Relaxed point defects in PrNiB (P4/nmm)

Each is one defect in a periodic cell, named by the atoms that it adds and removes. Nearby atoms may have rearranged, and its site needn't be the most stable one. Unless it was free, the lattice is the bulk crystal's, which may come from another functional.

One interstitial H atom (B4HNi4Pr4, net moment 0.4 μB), relaxed in r2SCAN with the lattice free:
13
Lattice="-3.5565 -3.5565 0 -3.5565 3.5565 -0.0001 10.6696 0 -8.2724" pbc="T T T"
Ni 6.227 -2.669 -8.187
Ni 4.448 -0.89 -8.179
Ni 8.005 -0.89 -8.179
Ni 6.227 0.888 -8.17
B 4.433 0.888 -7.173
B 8.02 0.888 -7.173
Pr 2.67 -0.923 -5.688
Pr 6.227 -0.858 -5.687
H -0.887 0.888 -4.043
Pr -2.632 0.888 -2.398
Pr 0.859 0.888 -2.398
B -4.443 -0.875 -0.913
B -0.887 -0.905 -0.913
